Relaxed structures from a DFT study of BCl3 adsorbed on amorphous InGaZnO4 with 6.9 OH per nm²

They can include metastable forms and reference structures, such as a clean host or a free molecule. Learned potentials proposed many of the starting structures, and made any amorphous part.

A slab (BCl3Ga12H14In12O55Zn12), relaxed in r2SCAN+rVV10 with the first 49 atoms held:
109
Lattice="10.829 0 0 0.3179 10.7511 0 0 0 33" pbc="T T F"
H 6.159 1.301 5.038
H 9.985 6.903 5
O 6.706 1.677 5.732
H 1.831 8.44 5.737
O 10.09 6.826 5.95
H 6.772 5.285 6.134
O 8.868 9.608 6.05
O 2.513 8.651 6.381
H 3.297 10.146 6.561
Zn 3.717 7.121 6.902
Zn 6.086 3.032 7.03
O 6.423 4.947 6.963
O 2.601 5.678 7.016
In 7.698 0.346 7.124
Zn 0.766 6.134 7.088
Ga 9.493 8.29 7.071
O 3.888 10.652 7.162
O 5.386 7.717 7.442
O 4.489 2.702 8.114
O 0.259 7.92 8.051
O 1.716 3.176 8.243
Zn 1.709 9.127 8.236
Ga 4.83 9.322 8.173
O 7.258 2.042 8.269
In 2.622 1.39 8.402
H 9.552 5.044 8.396
O 10.501 5.272 8.447
O 8.415 7.617 8.45
O 6.345 10.305 8.376
In 3.377 4.463 8.578
In 6.727 6.307 8.645
O 9.246 10.389 8.787
O 0.994 0.127 8.881
O 3.435 8.629 9.243
In 5.629 1.426 9.6
O 8.09 4.944 9.619
O 4.987 5.459 9.582
Ga 10.218 0.599 9.681
O 9.913 2.411 9.734
Zn 8.079 2.971 9.749
In 10.23 7.105 9.838
In 7.68 9.351 9.783
In 0.573 3.853 9.89
O 3.678 0.929 10.12
O 2.184 5.177 10.183
Zn 4.381 7.154 10.381
O 6.287 7.765 10.385
O 6.467 2.804 10.964
Zn 2.419 8.977 10.968
O 6.639 0.125 10.946
O 0.583 8.503 10.897
O 1.55 2.341 11.201
O 10.394 5.513 11.201
Zn 5.685 4.591 11.283
O 8.804 8.299 11.314
Ga 8.664 4.977 11.44
O 10.015 0.336 11.523
Ga 2.93 1.223 11.863
O 3.291 7.352 11.9
Ga 10.22 9.31 12.06
O 8.882 3.276 12.193
O 7.143 5.712 12.168
Ga 7.19 7.57 12.175
In 2.306 5.447 12.261
O 3.028 10.111 12.386
In 10.722 2.179 12.47
In 6.534 1.299 12.579
O 4.246 4.625 12.641
O 4.428 1.69 12.894
O 6.031 8.82 13.012
Zn 4.183 8.594 13.081
O 0.958 4.138 13.479
O 1.544 1.334 13.657
O 1.206 6.695 13.659
Ga 4.732 3.29 13.777
O 10.647 9.624 13.811
O 8.178 7.786 13.908
Zn 1.732 10.212 13.868
O 7.484 0.131 14.012
O 6.585 2.979 14.01
Ga 8.384 3.403 14.008
H 1.708 7.337 14.183
O 9.117 5.019 14.397
Ga 7.128 9.237 14.446
O 9.751 2.197 14.489
Ga 10.951 5.494 14.635
Zn 9.243 0.357 14.703
In 1.455 2.779 15.08
Ga 8.407 6.537 15.243
Cl 4.137 7.441 15.206
O 3.59 3.275 15.277
O 1.883 8.989 15.361
Zn 10.765 8.608 15.579
H 3.707 4.046 15.848
O 10.171 6.862 15.788
O 0.934 4.531 16.105
B 2.989 8.8 16.14
Cl 4.09 10.39 16.144
O 7.128 9.004 16.24
O 7.071 5.952 16.27
O 10.222 10.338 16.413
H 6.586 6.716 16.603
H 0.332 0.723 16.692
O 1.116 1.344 16.744
H 6.396 9.445 16.685
H 1.901 0.772 16.841
H 0.501 4.627 16.959
H 9.522 10.243 17.069
Cl 2.696 8.204 17.834

A slab (BCl3Ga12H14In12O55Zn12), relaxed in r2SCAN+rVV10 with the first 49 atoms held:
109
Lattice="10.829 0 0 0.3179 10.7511 0 0 0 33" pbc="T T F"
H 6.159 1.301 5.038
H 9.985 6.903 5
O 6.706 1.677 5.732
H 1.831 8.44 5.737
O 10.09 6.826 5.95
H 6.772 5.285 6.134
O 8.868 9.608 6.05
O 2.513 8.651 6.381
H 3.297 10.146 6.561
Zn 3.717 7.121 6.902
Zn 6.086 3.032 7.03
O 6.423 4.947 6.963
O 2.601 5.678 7.016
In 7.698 0.346 7.124
Zn 0.766 6.134 7.088
Ga 9.493 8.29 7.071
O 3.888 10.652 7.162
O 5.386 7.717 7.442
O 4.489 2.702 8.114
O 0.259 7.92 8.051
O 1.716 3.176 8.243
Zn 1.709 9.127 8.236
Ga 4.83 9.322 8.173
O 7.258 2.042 8.269
In 2.622 1.39 8.402
H 9.552 5.044 8.396
O 10.501 5.272 8.447
O 8.415 7.617 8.45
O 6.345 10.305 8.376
In 3.377 4.463 8.578
In 6.727 6.307 8.645
O 9.246 10.389 8.787
O 0.994 0.127 8.881
O 3.435 8.629 9.243
In 5.629 1.426 9.6
O 8.09 4.944 9.619
O 4.987 5.459 9.582
Ga 10.218 0.599 9.681
O 9.913 2.411 9.734
Zn 8.079 2.971 9.749
In 10.23 7.105 9.838
In 7.68 9.351 9.783
In 0.573 3.853 9.89
O 3.678 0.929 10.12
O 2.184 5.177 10.183
Zn 4.381 7.154 10.381
O 6.287 7.765 10.385
O 6.467 2.804 10.964
Zn 2.419 8.977 10.968
O 6.639 0.125 10.946
O 0.582 8.504 10.897
O 1.55 2.342 11.201
O 10.394 5.513 11.201
Zn 5.686 4.591 11.283
O 8.803 8.299 11.314
Ga 8.664 4.976 11.44
O 10.016 0.336 11.523
Ga 2.93 1.223 11.862
O 3.292 7.353 11.901
Ga 10.22 9.31 12.06
O 8.882 3.276 12.194
O 7.144 5.712 12.168
Ga 7.19 7.57 12.175
In 2.306 5.447 12.261
O 3.029 10.112 12.385
In 10.722 2.18 12.47
In 6.535 1.299 12.579
O 4.246 4.625 12.64
O 4.428 1.69 12.894
O 6.031 8.82 13.014
Zn 4.183 8.593 13.082
O 0.958 4.138 13.479
O 1.543 1.334 13.656
O 1.204 6.695 13.655
Ga 4.733 3.291 13.777
O 10.647 9.624 13.811
O 8.178 7.786 13.908
Zn 1.733 10.211 13.866
O 7.486 0.131 14.012
O 6.585 2.979 14.01
Ga 8.384 3.403 14.009
H 1.703 7.343 14.177
O 9.117 5.019 14.4
Ga 7.129 9.238 14.447
O 9.751 2.197 14.49
Ga 10.952 5.494 14.635
Zn 9.244 0.357 14.704
In 1.455 2.778 15.08
Ga 8.408 6.538 15.245
Cl 4.14 7.432 15.208
O 3.59 3.276 15.277
O 1.888 8.98 15.352
Zn 10.768 8.607 15.578
H 3.706 4.047 15.846
O 10.173 6.862 15.789
O 0.935 4.531 16.105
B 2.996 8.797 16.13
Cl 4.097 10.391 16.111
O 7.132 9.005 16.241
O 7.075 5.956 16.277
O 10.232 10.341 16.413
H 6.589 6.72 16.608
H 0.338 0.72 16.691
O 1.122 1.343 16.744
H 6.403 9.45 16.686
H 1.907 0.774 16.842
H 0.502 4.628 16.959
H 9.537 10.248 17.074
Cl 2.709 8.227 17.834

A slab (BCl3Ga12H14In12O55Zn12), relaxed in r2SCAN+rVV10 with the first 49 atoms held:
109
Lattice="10.829 0 0 0.3179 10.7511 0 0 0 33" pbc="T T F"
H 6.159 1.301 5.038
H 9.985 6.903 5
O 6.706 1.677 5.732
H 1.831 8.44 5.737
O 10.09 6.826 5.95
H 6.772 5.285 6.134
O 8.868 9.608 6.05
O 2.513 8.651 6.381
H 3.297 10.146 6.561
Zn 3.717 7.121 6.902
Zn 6.086 3.032 7.03
O 6.423 4.947 6.963
O 2.601 5.678 7.016
In 7.698 0.346 7.124
Zn 0.766 6.134 7.088
Ga 9.493 8.29 7.071
O 3.888 10.652 7.162
O 5.386 7.717 7.442
O 4.489 2.702 8.114
O 0.259 7.92 8.051
O 1.716 3.176 8.243
Zn 1.709 9.127 8.236
Ga 4.83 9.322 8.173
O 7.258 2.042 8.269
In 2.622 1.39 8.402
H 9.552 5.044 8.396
O 10.501 5.272 8.447
O 8.415 7.617 8.45
O 6.345 10.305 8.376
In 3.377 4.463 8.578
In 6.727 6.307 8.645
O 9.246 10.389 8.787
O 0.994 0.127 8.881
O 3.435 8.629 9.243
In 5.629 1.426 9.6
O 8.09 4.944 9.619
O 4.987 5.459 9.582
Ga 10.218 0.599 9.681
O 9.913 2.411 9.734
Zn 8.079 2.971 9.749
In 10.23 7.105 9.838
In 7.68 9.351 9.783
In 0.573 3.853 9.89
O 3.678 0.929 10.12
O 2.184 5.177 10.183
Zn 4.381 7.154 10.381
O 6.287 7.765 10.385
O 6.467 2.804 10.964
Zn 2.419 8.977 10.968
O 0.586 8.493 10.82
O 6.558 0.103 10.954
O 10.373 5.44 11.209
O 1.552 2.338 11.325
Zn 5.665 4.598 11.292
O 8.804 8.292 11.334
O 9.977 0.332 11.493
Ga 8.64 4.924 11.509
Ga 2.952 1.191 11.769
O 3.284 7.388 11.899
Ga 10.272 9.315 12.028
O 7.127 5.72 12.181
Ga 7.165 7.592 12.19
In 2.259 5.477 12.256
In 10.637 2.216 12.431
O 8.767 3.189 12.391
O 2.81 10.257 12.372
In 6.491 1.336 12.574
O 4.16 4.619 12.56
O 4.325 1.67 12.922
O 5.96 8.725 13.066
Zn 4.083 8.641 13.202
O 0.827 3.925 13.573
O 10.9 9.367 13.712
O 7.599 0.141 13.826
Ga 4.537 3.313 13.758
O 1.298 6.481 13.829
O 6.355 3.044 13.96
O 8.21 7.879 14.01
Ga 8.083 3.527 14.146
Zn 1.774 10.306 14.105
O 0.146 1.216 14.193
H 1.791 7.236 14.236
O 9.007 5.074 14.255
Ga 7.114 9.354 14.441
Ga 10.909 5.328 14.719
O 2.816 8.599 14.668
Zn 9.264 0.512 14.808
Zn 10.203 8.369 15.091
In 1.364 2.569 15.295
O 3.456 3.396 15.255
Ga 8.3 6.468 15.267
O 2.402 0.75 15.404
O 8.784 2.404 15.439
H 3.363 0.759 15.452
H 3.257 8.691 15.52
H 3.509 4.228 15.739
O 10.084 6.687 15.837
O 6.009 9.277 15.873
O 9.201 9.771 15.994
O 6.727 6.266 16.075
O 0.91 4.436 16.19
H 6.304 7.135 16.161
H 6.332 9.816 16.604
B 8.821 2.49 16.826
H 9.193 9.971 16.936
H 0.338 4.442 16.972
Cl 10.666 1.698 17.342
Cl 8.793 4.192 17.523
Cl 7.609 1.406 17.709

A slab (Ga12H14In12O55Zn12), relaxed in r2SCAN+rVV10 with the first 49 atoms held:
105
Lattice="10.829 0 0 0.3179 10.7511 0 0 0 29" pbc="T T F"
H 6.159 1.301 5.038
H 9.985 6.903 5
O 6.706 1.677 5.732
H 1.831 8.44 5.737
O 10.09 6.826 5.95
H 6.772 5.285 6.134
O 8.868 9.608 6.05
O 2.513 8.651 6.381
H 3.297 10.146 6.561
Zn 3.717 7.121 6.902
Zn 6.086 3.032 7.03
O 6.423 4.947 6.963
O 2.601 5.678 7.016
In 7.698 0.346 7.124
Zn 0.766 6.134 7.088
Ga 9.493 8.29 7.071
O 3.888 10.652 7.162
O 5.386 7.717 7.442
O 4.489 2.702 8.114
O 0.259 7.92 8.051
O 1.716 3.176 8.243
Zn 1.709 9.127 8.236
Ga 4.83 9.322 8.173
O 7.258 2.042 8.269
In 2.622 1.39 8.402
H 9.552 5.044 8.396
O 10.501 5.272 8.447
O 8.415 7.617 8.45
O 6.345 10.305 8.376
In 3.377 4.463 8.578
In 6.727 6.307 8.645
O 9.246 10.389 8.787
O 0.994 0.127 8.881
O 3.435 8.629 9.243
In 5.629 1.426 9.6
O 8.09 4.944 9.619
O 4.987 5.459 9.582
Ga 10.218 0.599 9.681
O 9.913 2.411 9.734
Zn 8.079 2.971 9.749
In 10.23 7.105 9.838
In 7.68 9.351 9.783
In 0.573 3.853 9.89
O 3.678 0.929 10.12
O 2.184 5.177 10.183
Zn 4.381 7.154 10.381
O 6.287 7.765 10.385
O 6.467 2.804 10.964
Zn 2.419 8.977 10.968
O 0.567 8.501 10.89
O 6.613 0.102 10.976
O 1.544 2.362 11.206
O 10.392 5.536 11.22
Zn 5.705 4.592 11.267
O 8.755 8.297 11.343
Ga 8.66 4.992 11.442
O 9.961 0.353 11.514
Ga 2.939 1.238 11.832
O 3.252 7.331 11.897
Ga 10.187 9.319 12.018
O 8.879 3.313 12.233
O 7.142 5.708 12.185
Ga 7.084 7.566 12.197
In 2.356 5.4 12.26
O 3.037 10.176 12.262
In 10.706 2.176 12.48
In 6.56 1.296 12.598
O 4.283 4.587 12.621
O 4.438 1.665 12.916
O 5.764 8.603 13.129
Zn 3.868 8.529 13.347
O 0.859 4.05 13.461
O 1.543 1.326 13.643
O 10.684 9.599 13.743
Ga 4.752 3.269 13.767
Zn 1.798 10.219 13.783
O 8.068 7.825 13.947
O 6.597 2.959 14.044
O 7.416 0.056 14.077
Ga 8.405 3.393 14.054
O 1.876 6.207 14.159
H 2.121 7.151 14.37
Ga 6.914 9.205 14.448
O 9.686 2.083 14.486
O 9.134 4.971 14.603
Zn 9.249 0.208 14.679
Ga 0.235 5.396 14.695
O 2.437 8.704 14.75
In 1.487 2.729 15.07
O 3.595 3.297 15.272
Ga 8.573 6.634 15.254
Zn 0.532 8.522 15.306
O 10.4 6.937 15.563
H 3.632 4.143 15.737
O 0.83 4.335 16.228
O 6.34 9.099 16.162
O 10.612 10.201 16.294
H 0.543 0.512 16.566
O 7.451 6.47 16.632
H 6.335 9.955 16.597
O 1.294 1.208 16.697
H 6.94 7.287 16.737
H 2.099 0.696 16.839
H 0.148 4.185 16.889
H 10.131 10.009 17.106
